Relaxed surfaces of Na3CuSc2In2S8 (P2/m)

Miller indices refer to the conventional cell with roughly a = 6.5 Å, b = 3.8 Å, c = 25.9 Å, beta = 90.1°. A slab's termination, or an adsorbate's site, needn't be the most stable one. Unless it was free, the lattice is the bulk crystal's, which may come from another functional.

A (205) slab (8 Cu, 16 In, 24 Na, 64 S and 16 Sc atoms), relaxed in r2SCAN+rVV10:
128
Lattice="3.7677 0 0 0 60.9022 0 0 0 24.7398" pbc="T T F"
S 1.884 19.432 7.847
S 0 49.874 7.811
S 1.884 11.592 7.856
S 0 42.084 7.932
Na 1.884 47.682 7.942
Na 0 17.241 7.962
S 1.884 27.378 8.034
S 0 57.814 8.004
S 1.884 15.076 8.133
Na 0 25.178 8.101
S 0 45.534 8.122
Na 1.884 55.615 8.07
Cu 0 10.438 8.232
Sc 0 13.273 8.239
S 1.884 22.943 8.202
S 0 53.384 8.17
Na 1.884 2.685 8.305
S 0 4.845 8.305
In 0 21.09 8.314
Na 0 33.147 8.342
S 1.884 35.323 8.34
Sc 1.884 43.725 8.274
In 1.884 51.529 8.279
S 0 0.419 8.394
S 1.884 30.887 8.423
In 0 29.033 8.521
In 1.884 59.469 8.491
Sc 1.884 6.478 8.728
S 0 8.264 8.673
S 1.884 38.789 8.694
Sc 0 36.946 8.79
Cu 0 40.088 9.06
Cu 0 42.495 10.23
S 0 13.378 10.704
Sc 1.884 15.18 10.732
Na 1.884 19.036 10.704
S 1.884 43.758 10.748
Sc 0 45.592 10.701
Na 0 49.46 10.667
S 1.884 47.351 10.832
S 1.884 51.593 10.831
In 0 53.447 10.829
Na 0 57.376 10.848
S 0 16.927 10.86
S 0 21.158 10.867
In 1.884 23.014 10.862
Na 1.884 26.941 10.878
S 0 24.808 10.989
S 1.884 55.242 10.961
S 1.884 59.51 11.049
In 0 0.454 11.051
Na 0 4.377 11.09
S 0 29.076 11.078
In 1.884 30.923 11.082
Na 1.884 34.849 11.132
S 1.884 2.25 11.196
S 1.884 6.528 11.212
S 0 32.719 11.225
Sc 0 8.326 11.252
S 0 36.994 11.251
Sc 1.884 38.82 11.298
S 1.884 10.109 11.392
S 0 40.552 11.434
Cu 0 11.342 11.701
Cu 0 13.866 13.039
S 1.884 15.1 13.348
S 0 45.559 13.306
Sc 1.884 47.291 13.442
Sc 0 16.883 13.488
S 1.884 18.681 13.527
S 1.884 22.958 13.544
S 0 49.116 13.489
S 0 53.391 13.515
Na 0 20.831 13.65
Na 1.884 51.262 13.607
In 0 24.754 13.689
S 1.884 26.6 13.691
In 1.884 55.188 13.658
S 0 57.034 13.662
S 0 0.401 13.751
S 1.884 30.869 13.779
In 1.884 2.195 13.878
S 0 4.05 13.873
S 0 8.282 13.879
Na 0 28.734 13.892
In 0 32.663 13.911
S 1.884 34.517 13.908
S 1.884 38.76 13.908
Na 1.884 59.169 13.862
Na 1.884 6.173 14.036
Sc 1.884 10.028 14.007
S 0 11.83 14.036
Sc 0 40.518 14.039
S 1.884 42.352 13.992
Na 0 36.65 14.073
Cu 0 43.616 14.509
Cu 0 46.023 15.68
Sc 1.884 18.73 16.011
S 1.884 47.321 16.045
Sc 0 49.165 15.95
S 0 16.944 16.066
In 1.884 26.642 16.249
In 0 57.077 16.219
S 0 24.789 16.346
S 1.884 55.224 16.317
In 0 4.119 16.426
S 0 20.363 16.435
Na 1.884 22.524 16.435
S 1.884 50.788 16.399
Na 0 52.964 16.398
S 1.884 2.265 16.538
Sc 0 11.935 16.501
Cu 0 14.77 16.507
In 1.884 34.581 16.461
Sc 1.884 42.386 16.466
Na 0 0.031 16.639
S 1.884 10.132 16.607
S 0 32.726 16.57
S 0 40.576 16.618
S 0 28.297 16.736
Na 1.884 30.495 16.67
S 1.884 58.732 16.706
Na 0 7.967 16.778
Na 1.884 38.429 16.798
S 0 44.027 16.808
S 1.884 5.777 16.893
S 1.884 13.616 16.884
S 0 36.237 16.929

A (102) slab (8 Cu, 16 In, 24 Na, 64 S and 16 Sc atoms), relaxed in r2SCAN+rVV10:
128
Lattice="7.5354 0 0 0 28.8354 0 0 0 26.5379" pbc="T T F"
Na 0 0.367 7.33
S 1.867 2.334 7.405
S 5.668 2.334 7.405
In 0 3.898 8.054
In 3.768 3.859 8.059
S 1.896 5.753 8.208
S 5.64 5.753 8.208
Na 0 7.931 8.33
Na 3.768 7.938 8.317
S 1.883 10.084 8.537
S 5.652 10.084 8.537
S 0 16.818 8.755
S 3.768 16.818 8.755
Sc 0 11.645 9.14
Sc 3.768 11.646 9.139
S 1.884 13.488 9.225
S 5.652 13.488 9.225
Sc 1.884 18.417 9.247
Sc 5.651 18.417 9.247
S 0 20.231 9.262
S 3.768 20.231 9.262
Na 1.882 22.375 9.288
Na 5.654 22.375 9.288
S 0 24.564 9.341
S 3.768 24.557 9.351
Cu 0 14.736 9.71
Cu 3.768 14.736 9.71
S 0 28.026 9.929
In 1.889 26.166 9.976
In 5.646 26.166 9.976
Na 1.927 1.42 10.141
Na 5.608 1.42 10.141
S 3.768 28.01 10.054
S 0 3.614 10.617
S 3.768 3.607 10.614
In 1.881 5.441 10.821
In 5.655 5.441 10.821
Cu 0 17.015 11.084
Cu 3.768 17.015 11.084
S 0 7.22 11.192
S 3.768 7.217 11.17
Na 1.885 9.331 11.272
Na 5.65 9.331 11.272
S 0 11.451 11.597
S 3.768 11.453 11.595
S 1.884 18.221 11.714
S 5.652 18.221 11.714
Sc 1.884 13.262 11.814
Sc 5.651 13.262 11.814
Sc 0 20.048 11.837
Sc 3.768 20.049 11.836
S 0 14.975 12.115
S 3.768 14.975 12.115
S 1.884 21.787 12.131
S 5.651 21.787 12.131
Na 0 23.893 12.164
Na 3.768 23.902 12.169
S 1.863 26.015 12.512
S 5.672 26.015 12.512
In 0 27.863 12.748
In 3.768 27.862 12.706
S 1.875 0.79 13.002
S 5.66 0.79 13.002
Na 0 2.953 13.266
Na 3.768 2.952 13.272
S 1.892 5.116 13.536
S 5.643 5.116 13.536
In 0 6.879 13.831
In 3.768 6.878 13.789
S 1.905 8.726 14.025
S 5.631 8.726 14.025
Na 0 10.839 14.369
Na 3.768 10.847 14.374
S 1.883 12.954 14.407
S 5.652 12.954 14.407
S 0 19.766 14.423
S 3.768 19.766 14.423
Sc 0 14.692 14.701
Sc 3.768 14.693 14.701
Sc 1.884 21.479 14.724
Sc 5.652 21.479 14.724
S 1.884 16.52 14.824
S 5.652 16.52 14.824
S 0 23.287 14.943
S 3.768 23.29 14.941
Na 1.882 25.409 15.266
Na 5.653 25.409 15.266
S 3.768 27.521 15.346
S 0 27.524 15.368
Cu 0 17.726 15.454
Cu 3.768 17.726 15.454
In 1.887 0.464 15.716
In 5.648 0.464 15.716
S 0 2.299 15.924
S 3.768 2.292 15.921
Na 1.841 4.486 16.397
Na 5.695 4.486 16.397
S 0 6.731 16.484
S 3.768 6.715 16.609
In 1.878 8.575 16.562
In 5.657 8.575 16.562
Cu 0 20.005 16.828
Cu 3.768 20.005 16.827
S 0 10.184 17.187
S 3.768 10.177 17.197
Na 1.886 12.366 17.25
Na 5.649 12.366 17.25
S 0 14.51 17.276
S 3.768 14.51 17.276
Sc 1.884 16.324 17.291
Sc 5.652 16.324 17.291
S 1.884 21.253 17.313
S 5.651 21.253 17.313
Sc 0 23.095 17.399
Sc 3.768 23.096 17.398
S 0 17.923 17.783
S 3.768 17.923 17.783
S 1.884 24.657 18.001
S 5.651 24.657 18.001
Na 0 26.803 18.221
Na 3.768 26.81 18.208
S 1.872 0.153 18.329
S 5.663 0.153 18.329
In 0 2.047 18.479
In 3.768 2.007 18.484
S 1.901 3.572 19.133
S 5.635 3.572 19.133
Na 3.768 5.539 19.208

A (103) slab (8 Cu, 16 In, 24 Na, 64 S and 16 Sc atoms), relaxed in r2SCAN+rVV10 with the first 42 atoms held:
128
Lattice="7.5354 0 0 0 32.3163 0 0 0 25.2843" pbc="T T F"
S 1.884 18.689 10.849
S 5.652 18.689 10.849
Sc 0 20.499 10.828
Sc 3.768 20.499 10.828
S 1.884 22.283 10.843
S 5.652 22.283 10.843
S 0 11.99 11.845
S 3.768 11.99 11.845
Sc 1.884 13.784 11.836
Sc 5.652 13.784 11.836
S 0 15.559 11.857
S 3.768 15.559 11.857
Na 1.884 9.883 12.088
Na 5.652 9.883 12.088
S 0 7.763 12.336
S 3.768 7.763 12.336
S 0 4.099 12.393
S 3.768 4.099 12.393
In 1.884 5.931 12.365
In 5.652 5.931 12.365
Na 1.884 1.976 12.642
Na 5.652 1.976 12.642
S 0 28.505 12.948
S 3.768 28.505 12.948
In 1.884 30.338 12.919
In 5.652 30.338 12.919
S 0 32.17 12.892
S 3.768 32.17 12.892
Na 1.884 26.386 13.196
Na 5.652 26.386 13.196
S 0 20.71 13.428
S 3.768 20.71 13.428
Sc 1.884 22.484 13.448
Sc 5.652 22.484 13.448
S 0 24.279 13.439
S 3.768 24.279 13.439
S 1.884 13.986 14.442
S 5.652 13.986 14.442
S 1.884 17.579 14.435
S 5.652 17.579 14.435
Sc 0 15.77 14.457
Sc 3.768 15.77 14.457
Na 5.652 29.872 7.438
S 3.77 24.494 7.619
S 7.533 24.494 7.619
S 0.011 27.998 7.663
S 3.757 27.998 7.663
Na 1.884 22.375 7.912
Na 5.652 22.373 7.91
In 1.884 26.171 7.923
In 5.652 26.194 7.939
S 0 16.826 8.198
S 3.768 16.826 8.198
S 0 20.295 8.217
S 3.768 20.295 8.217
Sc 1.884 18.501 8.412
Sc 5.652 18.501 8.412
S 1.884 10.097 9.155
S 5.652 10.094 9.161
S 1.884 13.6 9.227
S 5.652 13.6 9.226
Na 0.003 7.949 9.412
Na 3.765 7.949 9.412
Sc 0 11.758 9.412
Sc 3.768 11.758 9.412
Cu 0 14.922 9.487
Cu 3.768 14.922 9.487
S 1.884 2.163 9.582
S 5.652 2.153 9.582
S 1.884 5.699 9.671
S 5.652 5.697 9.67
In -0.001 3.866 9.869
In 3.768 3.866 9.869
Na 0.031 0.071 10.043
Na 3.737 0.071 10.043
S 5.652 30.218 10.217
In 0.019 28.357 10.266
In 3.749 28.357 10.266
S 1.884 30.193 10.289
Cu 0 17.369 10.464
Cu 3.768 17.369 10.464
Na 3.772 24.358 10.51
Na 7.531 24.358 10.51
S 1.884 26.496 10.457
S 5.652 26.525 10.472
S 1.884 9.743 14.812
S 5.652 9.773 14.827
Na 0.004 11.911 14.775
Na 3.763 11.911 14.775
Cu 0 18.899 14.82
Cu 3.768 18.899 14.82
S 5.652 6.076 14.995
In 3.787 7.911 15.018
In 7.516 7.911 15.018
S 1.884 6.051 15.067
Na 3.799 3.881 15.241
Na 7.504 3.881 15.241
In 0.001 0.086 15.415
In 3.767 0.086 15.415
S 1.884 30.572 15.615
S 5.652 30.569 15.614
S 1.884 1.799 15.703
S 5.652 1.789 15.703
Cu 0 21.346 15.797
Cu 3.768 21.346 15.797
Sc 0 24.51 15.872
Sc 3.768 24.51 15.872
Na 3.77 28.319 15.873
Na 7.533 28.319 15.873
S 1.884 22.669 16.058
S 5.652 22.668 16.058
S 1.884 26.175 16.124
S 5.652 26.172 16.129
Sc 1.884 17.768 16.873
Sc 5.652 17.767 16.873
S 0 15.974 17.067
S 3.768 15.974 17.067
S 0 19.443 17.087
S 3.768 19.443 17.087
In 1.884 10.074 17.346
In 5.652 10.098 17.362
Na 1.884 13.895 17.374
Na 5.652 13.893 17.372
S 3.779 8.27 17.622
S 7.524 8.27 17.622
S 0.003 11.775 17.665
S 3.765 11.775 17.665
Na 1.884 6.397 17.847
